Relaxed structures from a DFT study of interstitial H in amorphous In-Sn-Zn oxide (In:Sn:Zn = 3:1:2)

They can include metastable forms and reference structures, such as a clean host or a free molecule. Learned potentials proposed many of the starting structures, and made any amorphous part.

A periodic cell (HIn30O85Sn10Zn20, charge +1), relaxed in r2SCAN:
146
Lattice="12.2777 0 0 0 12.2777 0 0 0 12.2777" pbc="T T T"
O 0.736 1.735 0.05
In 11.849 10.2 0.067
O 4.159 12.13 0.089
Zn 2.493 6.02 0.21
O 4.433 6.394 0.202
O 10.616 2.604 0.251
Zn 5.725 7.868 0.284
O 8.844 4.574 0.393
O 7.852 1.473 0.525
Zn 5.42 4.781 0.456
O 2.279 4.197 0.633
O 4.43 9.391 0.56
O 1.708 10.579 0.811
O 11.076 12.055 0.753
O 4.743 3.074 1.03
O 1.647 7.468 1.204
Zn 7.557 11.968 1.286
O 9.722 6.998 1.353
Sn 11.849 7.063 1.447
O 11.884 4.976 1.458
O 6.963 8.623 1.499
In 9.034 8.938 1.637
O 2.501 1.167 1.722
In 9.112 2.547 1.807
O 11.55 9.063 1.868
O 6.376 5.047 2.143
In 0.295 1.562 2.178
In 8.41 5.701 2.243
O 8.809 10.899 2.343
Zn 4.207 0.509 2.485
In 2.946 3.465 2.452
O 6.033 11.981 2.487
Zn 5.942 3.041 2.568
In 5.474 9.823 2.601
Zn 10.582 11.714 2.67
Zn 2.737 7.399 2.88
In 1.835 10.554 2.95
O 10.517 1.464 3.091
O 0.386 12.004 3.099
O 9.59 4.163 3.178
O 3.348 5.467 3.205
O 7.511 2.325 3.302
Zn 5.405 6.167 3.415
O 4.562 8.004 3.361
O 3.757 11.102 3.445
O 0.965 3.139 3.473
In 11.598 4.629 3.538
O 11.894 6.702 3.469
O 4.332 2.335 3.556
O 9.397 8.412 3.773
O 1.549 8.698 3.882
In 11.509 8.708 4.114
Zn 6.75 0.591 4.162
O 7.693 5.9 4.257
O 6.596 9.663 4.443
O 10.799 10.722 4.483
Zn 7.825 3.889 4.599
In 8.625 10.275 4.605
Zn 3.144 5.778 5.115
Zn 0.03 11.824 5.065
O 8.315 12.233 5.06
In 9.823 1.32 5.186
In 8.742 7.234 5.426
O 1.617 10.88 5.391
O 5.066 6.388 5.482
In 5.378 8.437 5.514
In 3.59 11.723 5.542
O 5.437 0.602 5.63
O 6.018 3.891 5.555
O 11.97 4.385 5.644
In 4.444 2.55 5.68
In 1.144 2.751 5.722
O 11.862 1.248 5.892
O 2.67 1.338 5.937
O 8.611 2.789 5.951
O 2.872 4.099 6.032
Sn 1.837 8.937 6.015
O 1.977 6.899 6.135
O 3.793 9.623 6.057
H 11.148 4.258 6.179
O 12.096 8.626 6.194
O 8.844 9.132 6.405
O 10.398 6.554 6.47
Zn 0.068 6.506 6.621
Sn 6.12 5.348 6.897
O 7.632 6.61 7.208
O 9.698 0.854 7.488
Zn 5.732 0.47 7.65
O 5.398 8.356 7.682
In 10.495 9.098 7.65
O 4.026 11.777 7.721
O 10.114 3.985 7.752
O 4.543 2.242 7.895
In 11.682 0.53 8.003
Sn 8.575 2.597 7.958
O 1.29 2.947 7.967
In 2.498 4.796 8.026
O 2.159 9.169 8.043
O 7.053 4.03 8.246
O 1.319 12.152 8.23
In 2.742 1.262 8.302
O 4.602 5.417 8.277
In 9.569 6.043 8.312
Sn 4.102 9.842 8.336
Zn 8.713 11.659 8.304
O 0.637 5.705 8.421
O 11.353 10.761 8.464
O 7.369 0.829 8.568
In 11.806 3.841 8.957
In 7.036 8.501 9.008
O 8.656 9.887 9.042
O 10.93 7.62 9.071
In 1.015 10.417 9.347
O 5.822 10.446 9.274
In 5.294 3.409 9.422
O 11.575 1.839 9.643
O 8.348 6.884 9.931
O 8.517 2.769 10.032
O 3.232 4.164 10.031
Zn 0.477 7.067 10.02
O 10.157 4.912 10.188
In 4.461 6.358 10.264
O 3.202 10.222 10.267
O 9.501 0.12 10.556
O 2.78 1.472 10.639
O 5.818 1.762 10.595
O 5.692 8.01 10.577
In 8.071 4.792 10.686
O 2.46 7 10.695
Sn 7.691 1.095 10.804
O 6.004 4.818 10.849
Zn 10.003 7.677 10.842
O 0.323 4.21 10.87
O 0.593 9.004 10.896
Zn 8.81 10.556 10.894
O 0.492 11.781 11.004
In 5.175 10.634 11.246
Sn 1.932 3.178 11.275
Sn 11.207 0.987 11.404
O 7.153 11.438 11.614
O 11.55 6.666 11.72
In 2.542 8.866 11.875
O 9.858 9.337 11.9
Sn 10.909 4.599 12.03
Zn 4.798 1.621 12.147
Sn 2.15 0.123 12.171

A periodic cell (HIn30O85Sn10Zn20, charge +1), relaxed in HSE06:
146
Lattice="12.2777 0 0 0 12.2777 0 0 0 12.2777" pbc="T T T"
O 0.718 1.738 0.078
In 11.84 10.195 0.065
O 4.128 12.143 0.089
O 10.594 2.61 0.234
Zn 2.509 6.029 0.225
O 4.448 6.377 0.199
Zn 5.712 7.887 0.258
O 8.85 4.605 0.369
O 7.881 1.469 0.54
Zn 5.441 4.767 0.452
O 4.414 9.398 0.53
O 2.282 4.198 0.638
O 11.065 12.04 0.739
O 1.702 10.583 0.812
O 4.741 3.066 1.029
O 1.635 7.471 1.198
Zn 7.548 11.958 1.287
O 11.881 4.987 1.437
O 9.713 6.997 1.383
Sn 11.837 7.064 1.433
O 6.948 8.669 1.472
In 9.02 8.926 1.639
O 2.492 1.164 1.725
In 9.138 2.513 1.826
O 11.546 9.051 1.85
In 0.314 1.554 2.205
O 6.386 5.059 2.152
In 8.434 5.664 2.252
O 8.808 10.879 2.338
Zn 4.206 0.511 2.484
In 2.951 3.477 2.453
O 6.03 11.967 2.496
Zn 5.943 3.042 2.563
In 5.485 9.82 2.612
Zn 10.579 11.701 2.663
Zn 2.704 7.413 2.891
In 1.847 10.565 2.937
O 10.533 1.441 3.104
O 9.638 4.134 3.134
O 0.399 11.996 3.094
O 3.332 5.475 3.223
O 7.515 2.33 3.301
Zn 5.355 6.173 3.38
O 11.904 6.702 3.447
O 4.546 8.02 3.353
O 0.975 3.139 3.468
In 11.62 4.635 3.515
O 3.752 11.109 3.451
O 4.322 2.352 3.555
O 9.404 8.406 3.78
O 1.533 8.735 3.876
In 11.513 8.702 4.099
Zn 6.763 0.587 4.169
O 7.776 5.857 4.267
O 6.607 9.639 4.444
O 10.806 10.705 4.464
Zn 7.819 3.869 4.621
In 8.636 10.255 4.606
O 8.338 12.214 5.044
Zn 0.028 11.809 5.055
In 9.83 1.304 5.204
Zn 3.162 5.778 5.15
In 8.774 7.215 5.429
O 1.627 10.894 5.414
O 5.089 6.399 5.476
In 5.371 8.444 5.514
In 3.59 11.723 5.545
O 5.424 0.616 5.623
O 5.998 3.893 5.567
O 11.967 4.355 5.612
In 4.433 2.554 5.675
In 1.135 2.743 5.731
O 11.861 1.228 5.905
O 2.67 1.345 5.94
O 8.62 2.765 5.962
Sn 1.833 8.959 6.011
O 3.79 9.625 6.046
O 2.86 4.097 6.053
O 1.974 6.937 6.102
H 11.152 4.256 6.151
O 12.099 8.636 6.181
O 8.881 9.112 6.4
O 10.418 6.53 6.477
Zn 0.089 6.523 6.638
Sn 6.12 5.347 6.895
O 7.64 6.583 7.185
O 9.704 0.86 7.508
Zn 5.728 0.497 7.638
In 10.515 9.103 7.644
O 5.416 8.401 7.669
O 4.033 11.775 7.716
O 10.109 3.978 7.769
O 4.522 2.25 7.904
In 11.68 0.528 8.022
Sn 8.577 2.595 7.964
O 1.278 2.932 7.97
O 2.166 9.198 8.031
In 2.503 4.749 8.055
O 7.044 4.014 8.222
In 2.74 1.262 8.284
O 4.603 5.41 8.275
In 9.575 6.042 8.305
Sn 4.1 9.85 8.338
Zn 8.701 11.675 8.327
O 1.315 12.175 8.277
O 0.659 5.681 8.421
O 11.375 10.756 8.454
O 7.365 0.849 8.563
In 11.798 3.832 8.964
In 7.025 8.513 9.021
O 8.634 9.896 9.05
O 10.938 7.621 9.052
O 5.793 10.429 9.312
In 5.318 3.409 9.41
In 1.028 10.426 9.357
O 11.569 1.832 9.657
O 8.356 6.878 9.903
O 8.494 2.781 10.028
O 3.229 4.153 10.042
Zn 0.481 7.058 10.028
O 10.162 4.913 10.185
In 4.458 6.333 10.272
O 3.191 10.217 10.256
O 9.49 0.138 10.571
O 5.831 1.778 10.597
O 5.704 7.954 10.553
O 2.777 1.494 10.691
In 8.079 4.807 10.681
O 2.471 7.005 10.704
Sn 7.694 1.117 10.828
O 6.017 4.806 10.838
Zn 10.005 7.687 10.822
O 0.311 4.196 10.873
O 0.593 9.019 10.896
Zn 8.796 10.57 10.906
O 0.494 11.79 11.019
Sn 1.916 3.186 11.294
In 5.147 10.672 11.257
Sn 11.204 0.991 11.418
O 7.134 11.467 11.608
O 11.533 6.668 11.719
In 2.534 8.872 11.865
O 9.846 9.337 11.9
Sn 10.895 4.6 12.028
Zn 4.722 1.648 12.086
Sn 2.123 0.13 12.191

A periodic cell (HIn30O85Sn10Zn20, charge -1), relaxed in r2SCAN:
146
Lattice="12.2777 0 0 0 12.2777 0 0 0 12.2777" pbc="T T T"
In 11.839 10.231 0.017
Zn 2.459 5.982 0.161
O 4.415 6.389 0.237
O 4.191 12.108 0.165
O 10.696 2.604 0.279
Zn 5.683 7.865 0.311
O 8.875 4.537 0.436
Zn 5.404 4.759 0.445
O 7.901 1.465 0.476
O 2.251 4.141 0.498
O 4.384 9.382 0.554
O 1.698 10.583 0.749
O 11.074 12.097 0.686
O 4.745 3.052 1.027
O 1.637 7.467 1.155
O 9.675 7.014 1.296
Zn 7.524 12.001 1.259
Sn 11.829 7.111 1.403
O 11.898 5.031 1.452
O 6.927 8.676 1.475
In 9.003 8.952 1.604
O 2.459 1.142 1.691
In 9.091 2.595 1.761
O 11.522 9.108 1.811
In 0.195 1.556 2.029
O 6.353 5.08 2.151
In 2.874 3.419 2.336
In 8.41 5.713 2.254
O 8.765 10.909 2.293
Zn 4.2 0.52 2.409
O 6.025 12.002 2.481
Zn 5.877 3.082 2.614
In 5.437 9.847 2.591
Zn 10.524 11.728 2.597
Zn 2.687 7.396 2.855
In 1.838 10.591 2.884
O 10.437 1.447 3.012
O 0.337 11.984 2.97
O 9.601 4.177 3.17
O 3.27 5.442 3.204
O 7.483 2.364 3.268
O 0.93 3.063 3.326
O 4.515 8.016 3.332
Zn 5.295 6.156 3.382
O 11.835 6.789 3.404
O 3.745 11.137 3.426
In 11.615 4.682 3.526
O 4.253 2.362 3.554
O 9.343 8.428 3.732
O 1.542 8.746 3.821
Zn 6.715 0.642 4.135
In 11.474 8.75 4.06
O 7.723 5.903 4.272
O 6.55 9.666 4.427
O 10.73 10.73 4.389
Zn 7.838 3.912 4.582
In 8.574 10.296 4.573
Zn 12.264 11.777 4.931
O 8.272 12.256 5.012
In 9.774 1.354 5.117
Zn 3.05 5.729 5.124
O 1.611 10.938 5.337
O 0.016 4.624 5.434
O 5.022 6.393 5.443
In 8.74 7.269 5.418
O 5.981 3.916 5.489
In 5.32 8.442 5.492
In 3.549 11.794 5.528
O 5.399 0.65 5.603
In 1.043 2.819 5.584
O 11.815 1.191 5.655
In 4.393 2.596 5.691
O 8.563 2.795 5.934
O 2.599 1.423 6.008
Sn 1.818 8.982 5.965
O 3.774 9.683 6.032
O 1.982 6.974 6.095
O 12.094 8.751 6.103
O 2.846 4.106 6.178
O 8.824 9.178 6.374
Zn 0.086 6.31 6.457
O 10.421 6.747 6.518
Sn 6.119 5.364 6.842
O 7.605 6.65 7.176
H 0.083 2.763 7.303
O 9.733 0.935 7.429
Zn 5.797 0.508 7.609
In 10.53 9.075 7.565
O 5.376 8.405 7.66
O 4.061 11.817 7.701
In 11.756 0.69 7.823
O 10.003 4.089 7.827
O 4.636 2.264 7.893
Sn 8.586 2.633 7.946
O 2.128 9.252 8.004
In 2.587 4.857 8.148
O 7.044 4.05 8.191
O 1.336 12.238 8.236
O 4.655 5.492 8.258
In 9.561 6.096 8.308
Sn 4.083 9.884 8.324
O 11.296 10.869 8.3
In 2.845 1.272 8.359
O 0.671 5.694 8.367
Zn 8.948 11.699 8.371
O 7.428 0.817 8.558
O 1.751 3.033 8.916
In 11.828 3.847 8.858
In 7.024 8.541 8.989
O 8.668 9.891 9.035
O 10.955 7.669 9.074
In 0.932 10.476 9.272
O 5.805 10.458 9.281
In 5.376 3.462 9.43
O 11.485 1.865 9.576
O 8.343 6.94 9.906
O 8.503 2.791 10.028
Zn 0.466 7.081 9.971
O 3.517 4.361 10.234
O 10.154 4.983 10.233
In 4.5 6.365 10.305
O 3.196 10.262 10.251
O 9.497 0.1 10.504
O 5.841 1.786 10.578
O 5.693 8.041 10.591
O 2.989 1.46 10.741
In 8.134 4.816 10.722
O 2.455 7.024 10.66
Sn 7.693 1.095 10.761
O 0.3 4.27 10.826
Zn 10.002 7.704 10.821
O 0.571 9.046 10.826
O 6.108 4.866 10.888
Zn 8.757 10.544 10.883
O 0.489 11.79 10.947
Sn 1.962 3.205 11.017
Sn 11.224 1.009 11.326
In 5.159 10.627 11.257
O 7.135 11.444 11.599
O 11.558 6.718 11.7
In 2.511 8.871 11.821
O 9.846 9.364 11.883
Sn 10.967 4.603 12.022
Sn 2.169 0.136 12.141
Zn 4.708 1.645 12.052
O 0.775 1.741 12.178

A periodic cell (HIn30O85Sn10Zn20, charge -1), relaxed in HSE06:
146
Lattice="12.2777 0 0 0 12.2777 0 0 0 12.2777" pbc="T T T"
In 11.838 10.226 0.014
Zn 2.474 5.989 0.169
O 4.43 6.382 0.231
O 4.167 12.124 0.159
O 10.67 2.605 0.253
Zn 5.676 7.89 0.277
O 8.88 4.549 0.43
Zn 5.43 4.759 0.446
O 7.912 1.468 0.489
O 2.262 4.139 0.493
O 4.378 9.396 0.521
O 11.068 12.078 0.674
O 1.7 10.592 0.752
O 4.752 3.059 1.038
O 1.628 7.467 1.148
O 9.668 7.016 1.317
Zn 7.518 11.995 1.257
O 11.895 5.037 1.434
Sn 11.822 7.11 1.388
O 6.916 8.704 1.458
In 8.991 8.943 1.605
O 2.462 1.15 1.695
In 9.108 2.581 1.768
O 11.522 9.095 1.791
In 0.213 1.549 2.055
O 6.367 5.1 2.163
In 2.879 3.425 2.333
In 8.436 5.687 2.267
O 8.763 10.893 2.284
Zn 4.199 0.525 2.422
O 6.023 11.991 2.487
Zn 5.88 3.103 2.627
In 5.45 9.845 2.598
Zn 10.52 11.723 2.586
Zn 2.66 7.41 2.861
In 1.849 10.601 2.876
O 10.452 1.437 3.016
O 0.354 11.984 2.969
O 9.642 4.156 3.138
O 3.261 5.451 3.212
O 7.488 2.372 3.27
O 0.942 3.062 3.323
O 4.502 8.036 3.324
Zn 5.256 6.172 3.352
O 11.842 6.791 3.381
O 3.744 11.142 3.431
In 11.634 4.688 3.504
O 4.249 2.381 3.556
O 9.35 8.424 3.738
O 1.531 8.777 3.812
In 11.479 8.749 4.039
Zn 6.724 0.639 4.141
O 7.803 5.872 4.284
O 6.563 9.645 4.427
O 10.736 10.722 4.36
Zn 7.842 3.897 4.604
In 8.588 10.278 4.573
Zn 12.264 11.769 4.925
O 8.291 12.239 4.996
In 9.781 1.337 5.127
Zn 3.071 5.733 5.149
O 1.62 10.947 5.346
O 0.018 4.607 5.407
O 5.045 6.408 5.439
In 8.771 7.258 5.427
O 5.969 3.92 5.5
In 5.314 8.452 5.492
In 3.546 11.791 5.533
O 5.384 0.66 5.598
In 1.031 2.812 5.591
O 11.804 1.172 5.684
In 4.385 2.6 5.688
O 8.585 2.777 5.944
O 2.597 1.43 6.004
Sn 1.811 8.997 5.958
O 3.767 9.68 6.02
O 1.966 6.999 6.057
O 12.093 8.778 6.075
O 2.843 4.105 6.189
O 8.865 9.168 6.37
Zn 0.104 6.277 6.456
O 10.44 6.738 6.533
Sn 6.117 5.364 6.843
O 7.613 6.624 7.157
H 0.089 2.769 7.307
O 9.721 0.926 7.452
Zn 5.776 0.533 7.606
O 5.393 8.448 7.647
In 10.564 9.069 7.553
O 4.055 11.813 7.697
In 11.733 0.66 7.85
O 4.61 2.267 7.901
O 9.996 4.083 7.856
Sn 8.584 2.631 7.951
O 2.134 9.271 7.99
O 7.027 4.026 8.166
In 2.595 4.817 8.164
O 4.651 5.491 8.249
In 2.825 1.276 8.337
In 9.568 6.096 8.309
Sn 4.078 9.888 8.323
O 11.325 10.841 8.312
O 1.325 12.249 8.254
O 0.69 5.664 8.369
Zn 8.881 11.705 8.371
O 7.409 0.838 8.559
O 1.749 3.019 8.934
In 11.825 3.83 8.866
In 7.011 8.547 9.003
O 8.63 9.905 9.044
O 10.962 7.67 9.065
O 5.773 10.445 9.31
In 0.953 10.483 9.285
In 5.391 3.453 9.425
O 11.486 1.85 9.586
O 8.348 6.933 9.885
O 8.478 2.801 10.022
Zn 0.469 7.074 9.975
O 3.518 4.348 10.224
O 10.152 4.984 10.242
O 3.184 10.255 10.237
In 4.495 6.339 10.308
O 9.485 0.124 10.522
O 5.846 1.796 10.59
O 5.7 7.988 10.563
In 8.141 4.823 10.726
O 2.464 7.029 10.665
Sn 7.694 1.114 10.781
O 2.964 1.473 10.774
O 0.288 4.248 10.831
Zn 10.005 7.711 10.809
O 0.577 9.059 10.832
O 6.12 4.851 10.879
Zn 8.755 10.564 10.891
Sn 1.954 3.208 11.025
O 0.498 11.799 10.961
Sn 11.224 1.009 11.339
In 5.133 10.672 11.259
O 7.118 11.471 11.593
O 11.548 6.715 11.7
In 2.509 8.877 11.813
O 9.835 9.364 11.883
Zn 4.681 1.666 12.042
Sn 10.959 4.596 12.021
Sn 2.15 0.148 12.16
O 0.755 1.738 12.215

A periodic cell (HIn30O85Sn10Zn20, charge +1), relaxed in r2SCAN:
146
Lattice="12.2777 0 0 0 12.2777 0 0 0 12.2777" pbc="T T T"
O 0.75 1.763 0.022
O 4.172 12.139 0.036
In 11.854 10.24 0.07
O 10.611 2.634 0.214
Zn 2.498 6.048 0.193
O 4.446 6.414 0.191
O 8.864 4.617 0.348
Zn 5.719 7.896 0.293
Zn 5.434 4.799 0.444
O 7.863 1.498 0.526
O 2.307 4.226 0.621
O 4.416 9.412 0.553
O 1.709 10.607 0.795
O 11.1 12.108 0.751
O 4.765 3.092 1.023
O 1.642 7.485 1.193
O 9.708 7.045 1.336
Zn 7.55 11.991 1.284
Sn 11.841 7.078 1.448
O 11.86 4.999 1.467
O 6.954 8.685 1.487
O 2.523 1.173 1.681
In 9.022 8.976 1.65
In 9.136 2.563 1.802
O 11.558 9.092 1.864
In 0.314 1.562 2.149
O 6.401 5.068 2.13
In 8.436 5.719 2.234
O 8.806 10.94 2.349
In 2.956 3.481 2.442
Zn 4.2 0.534 2.495
O 6.024 12.009 2.479
Zn 5.96 3.056 2.561
In 5.465 9.855 2.6
Zn 10.588 11.737 2.662
Zn 2.746 7.411 2.864
In 1.834 10.554 2.937
O 10.527 1.479 3.077
O 0.395 12.012 3.091
O 9.598 4.178 3.157
O 3.372 5.487 3.188
O 7.524 2.334 3.307
O 4.573 8.024 3.35
O 1.002 3.124 3.404
Zn 5.423 6.188 3.398
O 3.748 11.122 3.443
O 11.855 6.743 3.463
O 4.347 2.354 3.55
In 11.625 4.644 3.582
O 9.379 8.45 3.781
O 1.564 8.698 3.87
In 11.5 8.748 4.092
Zn 6.732 0.603 4.162
O 7.713 5.921 4.256
O 6.585 9.702 4.45
O 10.787 10.765 4.485
Zn 7.842 3.907 4.579
In 8.616 10.313 4.617
Zn 3.16 5.788 5.093
Zn 0.04 11.861 5.058
O 8.302 12.276 5.076
In 9.836 1.338 5.154
In 8.737 7.26 5.437
O 1.597 10.873 5.387
O 5.093 6.402 5.463
In 5.364 8.458 5.504
In 3.548 11.743 5.538
O 5.417 0.603 5.63
O 6.059 3.882 5.571
O 12.078 4.455 5.604
In 4.451 2.561 5.68
In 1.137 2.844 5.696
O 11.856 1.278 5.888
O 2.642 1.38 5.922
O 8.709 2.874 5.959
O 2.95 4.127 6.045
Sn 1.817 8.916 6.008
O 1.993 6.882 6.141
O 12.086 8.611 6.147
O 3.77 9.628 6.053
O 8.843 9.162 6.416
Zn 0.058 6.3 6.458
O 10.372 6.586 6.525
H 10.324 4.053 6.791
Sn 6.128 5.365 6.888
O 7.624 6.64 7.24
O 9.671 0.865 7.479
In 10.545 9.097 7.599
Zn 5.691 0.437 7.661
O 10.114 4.002 7.746
O 5.375 8.366 7.679
O 3.974 11.786 7.704
O 4.557 2.235 7.898
Sn 8.469 2.526 7.936
In 11.669 0.561 7.975
O 1.324 3 7.968
In 2.511 4.872 7.999
O 2.125 9.176 8.036
O 7.052 4.029 8.24
O 1.3 12.184 8.229
In 2.721 1.301 8.274
O 4.623 5.45 8.277
Sn 4.07 9.852 8.316
Zn 8.725 11.64 8.287
O 0.629 5.736 8.413
In 9.579 6.169 8.381
O 11.331 10.79 8.429
O 7.341 0.807 8.554
In 11.879 3.881 8.954
In 7.02 8.536 8.991
O 10.933 7.702 9.118
O 8.643 9.894 9.056
O 5.801 10.489 9.229
In 0.994 10.442 9.332
In 5.265 3.433 9.422
O 11.56 1.885 9.607
O 8.539 2.765 9.986
O 3.237 4.207 10.02
O 8.345 6.912 9.984
Zn 0.478 7.109 9.998
O 10.179 4.9 10.113
O 3.192 10.233 10.248
In 4.476 6.397 10.259
O 9.51 0.14 10.552
O 2.789 1.503 10.613
O 5.849 1.815 10.607
O 5.69 8.07 10.577
In 8.077 4.79 10.657
O 2.467 7.03 10.681
Sn 7.703 1.111 10.812
O 6.012 4.846 10.833
O 0.343 4.243 10.882
Zn 9.997 7.734 10.89
O 0.585 9.035 10.894
Zn 8.806 10.579 10.891
O 0.489 11.81 10.985
In 5.177 10.628 11.218
Sn 1.956 3.205 11.27
Sn 11.221 1.022 11.38
O 7.148 11.463 11.604
O 11.536 6.682 11.711
In 2.533 8.891 11.865
O 9.859 9.394 11.926
Sn 10.917 4.629 12.01
Sn 2.167 0.143 12.137
Zn 4.823 1.625 12.156

A periodic cell (HIn30O85Sn10Zn20, charge +1), relaxed in HSE06:
146
Lattice="12.2777 0 0 0 12.2777 0 0 0 12.2777" pbc="T T T"
O 0.732 1.767 0.05
O 4.141 12.152 0.035
In 11.847 10.236 0.068
O 10.589 2.641 0.199
Zn 2.515 6.057 0.21
O 4.463 6.398 0.19
O 8.872 4.655 0.321
Zn 5.709 7.916 0.264
Zn 5.457 4.786 0.443
O 7.886 1.498 0.546
O 4.404 9.42 0.519
O 2.313 4.226 0.627
O 11.094 12.095 0.741
O 1.705 10.61 0.794
O 4.765 3.085 1.024
O 1.63 7.487 1.186
Zn 7.539 11.982 1.285
O 11.862 5.011 1.445
O 9.702 7.044 1.369
Sn 11.83 7.08 1.434
O 6.938 8.724 1.464
O 2.515 1.167 1.683
In 9.007 8.964 1.652
In 9.162 2.529 1.824
O 11.553 9.08 1.843
O 6.412 5.081 2.142
In 0.333 1.555 2.175
In 8.46 5.684 2.245
O 8.803 10.921 2.342
In 2.96 3.496 2.444
Zn 4.199 0.54 2.498
O 6.02 11.998 2.489
Zn 5.962 3.059 2.561
In 5.476 9.854 2.61
Zn 10.583 11.725 2.654
Zn 2.71 7.427 2.877
In 1.847 10.571 2.922
O 10.54 1.457 3.095
O 9.647 4.151 3.113
O 0.409 12.008 3.088
O 3.354 5.497 3.206
O 7.528 2.341 3.311
O 4.555 8.041 3.342
O 1.012 3.124 3.398
Zn 5.367 6.197 3.36
O 11.87 6.744 3.44
O 3.746 11.13 3.45
O 4.337 2.374 3.55
In 11.648 4.651 3.557
O 9.385 8.444 3.787
O 1.547 8.742 3.859
In 11.503 8.744 4.072
Zn 6.744 0.6 4.17
O 7.803 5.877 4.271
O 6.596 9.677 4.449
O 10.79 10.754 4.461
Zn 7.837 3.889 4.605
In 8.627 10.292 4.617
Zn 0.036 11.845 5.048
Zn 3.179 5.792 5.131
O 8.32 12.254 5.067
In 9.84 1.32 5.172
In 8.772 7.244 5.443
O 1.608 10.892 5.409
O 5.117 6.412 5.457
In 5.356 8.465 5.502
In 3.548 11.744 5.54
O 5.401 0.62 5.621
O 6.038 3.886 5.583
O 12.089 4.442 5.573
In 4.437 2.569 5.676
In 1.126 2.836 5.704
O 11.851 1.258 5.905
O 2.64 1.388 5.925
O 8.715 2.847 5.973
Sn 1.809 8.941 6
O 3.766 9.629 6.043
O 2.938 4.127 6.069
O 1.974 6.924 6.092
O 12.085 8.648 6.121
O 8.879 9.146 6.413
Zn 0.084 6.276 6.452
O 10.399 6.58 6.537
H 10.32 4.036 6.799
Sn 6.13 5.365 6.887
O 7.638 6.611 7.218
O 9.672 0.864 7.502
Zn 5.681 0.469 7.645
In 10.576 9.097 7.583
O 5.393 8.408 7.662
O 3.98 11.783 7.698
O 10.117 3.99 7.75
O 4.53 2.245 7.907
Sn 8.469 2.52 7.945
In 11.663 0.552 7.997
O 1.311 2.979 7.974
In 2.522 4.811 8.037
O 2.13 9.201 8.021
O 7.043 4.009 8.217
In 2.716 1.297 8.258
O 4.626 5.441 8.276
Sn 4.066 9.857 8.315
Zn 8.696 11.648 8.295
O 1.294 12.203 8.273
O 0.657 5.703 8.412
In 9.594 6.173 8.376
O 11.352 10.78 8.427
O 7.332 0.825 8.542
In 11.873 3.868 8.963
In 7.005 8.551 9.003
O 10.945 7.706 9.101
O 8.611 9.906 9.068
In 1.006 10.449 9.342
O 5.769 10.47 9.265
In 5.292 3.43 9.411
O 11.553 1.876 9.621
O 8.515 2.776 9.982
O 3.241 4.192 10.034
O 8.358 6.905 9.957
Zn 0.484 7.101 9.999
O 10.188 4.897 10.103
O 3.179 10.227 10.235
In 4.473 6.368 10.269
O 9.499 0.163 10.576
O 5.861 1.824 10.607
In 8.087 4.808 10.649
O 5.701 8.008 10.551
O 2.784 1.522 10.662
O 2.478 7.032 10.689
Sn 7.708 1.134 10.841
O 6.027 4.831 10.824
O 0.334 4.228 10.886
Zn 10.002 7.75 10.869
O 0.586 9.048 10.896
Zn 8.793 10.597 10.902
O 0.49 11.819 11
In 5.148 10.67 11.225
Sn 1.942 3.212 11.291
Sn 11.219 1.028 11.395
O 7.129 11.494 11.6
O 11.518 6.682 11.709
In 2.526 8.896 11.853
O 9.847 9.395 11.925
Sn 10.905 4.631 12.006
Zn 4.755 1.652 12.1
Sn 2.141 0.15 12.157
